Relaxed crystal structures

K3GaSe3 (P21/c), relaxed in r2SCAN+rVV10:
{"group": "P2_1/c", "cell": {"a": 8.006, "b": 12.775, "c": 10.437, "beta": 127.3}, "sites": [["K", "4e", 0.1295, 0.1189, 0.4754], ["K", "4e", 0.1609, 0.0938, 0.8941], ["K", "4e", 0.368, 0.6874, 0.5812], ["Ga", "4e", 0.4348, 0.063, 0.3347], ["Se", "4e", 0.1479, 0.1828, 0.1867], ["Se", "4e", 0.34, 0.6099, 0.874], ["Se", "4e", 0.3699, 0.5535, 0.2675]]}

Cs3GaSe3 (P21/c), relaxed in r2SCAN+rVV10:
{"group": "P2_1/c", "cell": {"a": 8.475, "b": 13.57, "c": 11.113, "beta": 125.89}, "sites": [["Cs", "4e", 0.1198, 0.1274, 0.4903], ["Cs", "4e", 0.1434, 0.0813, 0.8838], ["Cs", "4e", 0.3719, 0.6885, 0.5846], ["Ga", "4e", 0.4299, 0.0583, 0.3392], ["Se", "4e", 0.147, 0.1608, 0.1956], ["Se", "4e", 0.3643, 0.6065, 0.8925], ["Se", "4e", 0.3896, 0.5592, 0.2632]]}

KGaGeSe4 (Pnnm), relaxed in r2SCAN+rVV10:
{"group": "Pnnm", "cell": {"a": 6.206, "b": 11.428, "c": 11.456}, "sites": [["K", "4e", 0, 0, 0.2517], ["Ga", "4g", 0.013, 0.253, 0], ["Ge", "4g", 0.5127, 0.2445, 0], ["Se", "8h", 0.2692, 0.2477, 0.1591], ["Se", "4g", 0.2367, 0.9109, 0], ["Se", "4g", 0.7505, 0.4079, 0]]}

CsGaSe3 (P21/c), relaxed in PBEsol:
{"group": "P2_1/c", "cell": {"a": 7.595, "b": 12.794, "c": 6.737, "beta": 105.29}, "sites": [["Cs", "4e", 0.2439, 0.0795, 0.2109], ["Ga", "4e", 0.321, 0.7273, 0.3493], ["Se", "4e", 0.0501, 0.675, 0.8596], ["Se", "4e", 0.2092, 0.5732, 0.1464], ["Se", "4e", 0.5037, 0.6703, 0.6771]]}
